Relaxed structures: Fm-3m BaO(100) on C2/m As2Te3(100)

5 cells of BaO(100) on 2 of As2Te3(100), with [011] along [010]; the film is strained by +3.1% and +2.8% in the plane and −1.6% along its normal. The learned potential PET-MAD placed the film on the substrate, for up to three pairs of terminations. DFT then relaxed up to 6 Å on each side of the interface, with the rest of the substrate held and the rest of the film rigid, and the same atoms of each slab alone.

The interface (32 As, 35 Ba, 35 O and 48 Te atoms), relaxed in r2SCAN+rVV10:
150
Lattice="4.0217 0 0 0 20.045 0 0 0 60.48" pbc="T T F"
Te 2.009 5.13 6.707
Te 2.009 15.152 6.707
As 4.021 6.503 7.907
As 4.021 16.526 7.907
Te 4.013 1.828 8.121
Te 4.013 11.85 8.121
As 2.002 3.485 9.247
As 2.002 13.507 9.247
Te 2.004 8.779 9.554
Te 2.004 18.802 9.554
Te 4.019 5.363 10.271
Te 4.019 15.385 10.271
As 4.012 0.605 10.582
As 4.012 10.628 10.582
Te 2.004 2.265 11.702
Te 2.004 12.288 11.702
As 2.011 7.554 11.877
As 2.011 17.576 11.877
Te 0 8.959 13.084
Te 0 18.982 13.084
Te 0 4.615 14.076
Te 0 14.637 14.076
As 2.011 6.02 15.283
As 2.011 16.042 15.283
Te 2.011 1.298 15.459
Te 2.011 11.32 15.459
As 0 2.949 16.568
As 0 12.971 16.568
Te 0 8.182 16.838
Te 0 18.204 16.838
Te 2.011 4.8 17.625
Te 2.011 14.823 17.625
As 2.011 0.011 17.895
As 2.011 10.034 17.895
Te 0 1.662 19.004
Te 0 11.685 19.004
As 0 6.962 19.18
As 0 16.985 19.18
Te 2.011 8.367 20.387
Te 2.011 18.39 20.387
Te 2.011 4.023 21.379
Te 2.011 14.046 21.379
As 0 5.428 22.586
As 0 15.45 22.586
Te 0 0.706 22.762
Te 0 10.728 22.762
As 2.011 2.357 23.871
As 2.011 12.379 23.871
Te 2.011 7.59 24.14
Te 2.011 17.612 24.14
Te 0 4.208 24.928
Te 0 14.231 24.928
As 0 9.442 25.198
As 0 19.464 25.198
Te 2.011 1.07 26.307
Te 2.011 11.093 26.307
As 2.011 6.37 26.483
As 2.011 16.393 26.483
Te 0 7.775 27.69
Te 0 17.798 27.69
Te 0 3.431 28.681
Te 0 13.454 28.681
As 2.002 4.865 29.865
Te 2.034 10.222 29.904
As 1.994 14.86 29.893
Te 2.048 0.07 30.306
As 3.949 11.886 31.111
As 0.02 1.834 31.312
Te 0.007 7.076 31.271
Te 0.073 17.101 31.579
Te 2.034 3.706 32.238
Te 2.018 13.597 32.199
As 2.011 8.952 32.292
As 2.146 18.861 32.658
Te 4.015 10.527 33.523
As 4.004 5.913 33.613
Te 0.065 0.621 33.742
As 3.964 15.669 33.774
Te 2.002 7.359 34.804
Te 1.815 16.499 35.578
Ba 3.729 2.53 37.443
Ba 3.699 18.871 37.446
Ba 3.576 10.285 37.458
Ba 3.731 14.075 37.459
O 0.939 16.536 37.517
Ba 3.903 6.319 37.604
O 1.599 0.509 37.677
O 1.649 4.377 37.704
O 1.472 8.512 37.718
O 1.635 12.409 37.667
O 3.7 2.423 40.148
O 3.647 14.441 40.095
Ba 1.63 16.451 40.095
O 3.645 18.479 40.109
Ba 1.687 0.46 40.236
O 3.717 6.397 40.183
Ba 1.713 8.412 40.232
O 3.644 10.418 40.16
Ba 1.658 12.363 40.226
Ba 1.75 4.377 40.253
O 1.664 0.403 42.922
Ba 3.675 2.408 42.922
O 1.664 4.412 42.922
Ba 3.675 6.417 42.922
O 1.664 8.421 42.922
Ba 3.675 10.425 42.922
O 1.664 12.43 42.922
Ba 3.675 14.434 42.922
O 1.664 16.439 42.922
Ba 3.675 18.444 42.922
Ba 1.664 0.403 45.636
O 3.675 2.408 45.636
Ba 1.664 4.412 45.636
O 3.675 6.417 45.636
Ba 1.664 8.421 45.636
O 3.675 10.425 45.636
Ba 1.664 12.43 45.636
O 3.675 14.434 45.636
Ba 1.664 16.439 45.636
O 3.675 18.444 45.636
O 1.664 0.403 48.35
Ba 3.675 2.408 48.35
O 1.664 4.412 48.35
Ba 3.675 6.417 48.35
O 1.664 8.421 48.35
Ba 3.675 10.425 48.35
O 1.664 12.43 48.35
Ba 3.675 14.434 48.35
O 1.664 16.439 48.35
Ba 3.675 18.444 48.35
Ba 1.668 0.408 51.082
O 3.659 2.41 51.137
Ba 1.668 4.417 51.082
O 3.659 6.419 51.137
Ba 1.668 8.426 51.082
O 3.659 10.428 51.137
Ba 1.668 12.435 51.082
O 3.659 14.437 51.137
Ba 1.668 16.444 51.082
O 3.659 18.446 51.137
O 1.654 0.391 53.632
O 1.654 4.4 53.632
O 1.654 8.409 53.632
O 1.654 12.418 53.632
O 1.654 16.427 53.632
Ba 3.671 2.407 53.747
Ba 3.671 6.416 53.747
Ba 3.671 10.425 53.747
Ba 3.671 14.434 53.747
Ba 3.671 18.443 53.747

The strained slab of Fm-3m BaO(100) alone (35 Ba and 35 O atoms), relaxed in r2SCAN+rVV10:
70
Lattice="4.0217 0 0 0 20.045 0 0 0 30.24" pbc="T T F"
Ba 3.787 2.381 7.028
Ba 3.788 6.39 7.028
Ba 3.788 10.399 7.028
Ba 3.788 14.407 7.027
Ba 3.788 18.417 7.026
O 1.546 0.377 7.144
O 1.545 4.386 7.144
O 1.546 8.396 7.144
O 1.547 12.406 7.143
O 1.547 16.414 7.144
O 3.744 2.381 9.624
O 3.744 6.389 9.624
O 3.745 10.398 9.624
O 3.744 14.406 9.624
O 3.744 18.417 9.624
Ba 1.765 0.374 9.688
Ba 1.765 4.385 9.688
Ba 1.765 8.395 9.688
Ba 1.766 12.404 9.688
Ba 1.765 16.412 9.687
O 1.74 0.376 12.413
Ba 3.751 2.38 12.413
O 1.74 4.385 12.413
Ba 3.751 6.389 12.413
O 1.74 8.393 12.413
Ba 3.751 10.398 12.413
O 1.74 12.402 12.413
Ba 3.751 14.407 12.413
O 1.74 16.412 12.413
Ba 3.751 18.416 12.413
Ba 1.74 0.376 15.127
O 3.751 2.38 15.127
Ba 1.74 4.385 15.127
O 3.751 6.389 15.127
Ba 1.74 8.393 15.127
O 3.751 10.398 15.127
Ba 1.74 12.402 15.127
O 3.751 14.407 15.127
Ba 1.74 16.412 15.127
O 3.751 18.416 15.127
O 1.74 0.376 17.841
Ba 3.751 2.38 17.841
O 1.74 4.385 17.841
Ba 3.751 6.389 17.841
O 1.74 8.393 17.841
Ba 3.751 10.398 17.841
O 1.74 12.402 17.841
Ba 3.751 14.407 17.841
O 1.74 16.412 17.841
Ba 3.751 18.416 17.841
Ba 1.744 0.38 20.573
O 3.735 2.382 20.628
Ba 1.744 4.389 20.573
O 3.735 6.391 20.628
Ba 1.744 8.398 20.573
O 3.735 10.4 20.628
Ba 1.744 12.407 20.573
O 3.735 14.409 20.628
Ba 1.744 16.416 20.573
O 3.735 18.418 20.628
O 1.73 0.363 23.123
O 1.73 4.372 23.123
O 1.73 8.381 23.123
O 1.73 12.39 23.123
O 1.73 16.399 23.123
Ba 3.747 2.379 23.238
Ba 3.747 6.388 23.238
Ba 3.747 10.397 23.238
Ba 3.747 14.406 23.238
Ba 3.747 18.415 23.238
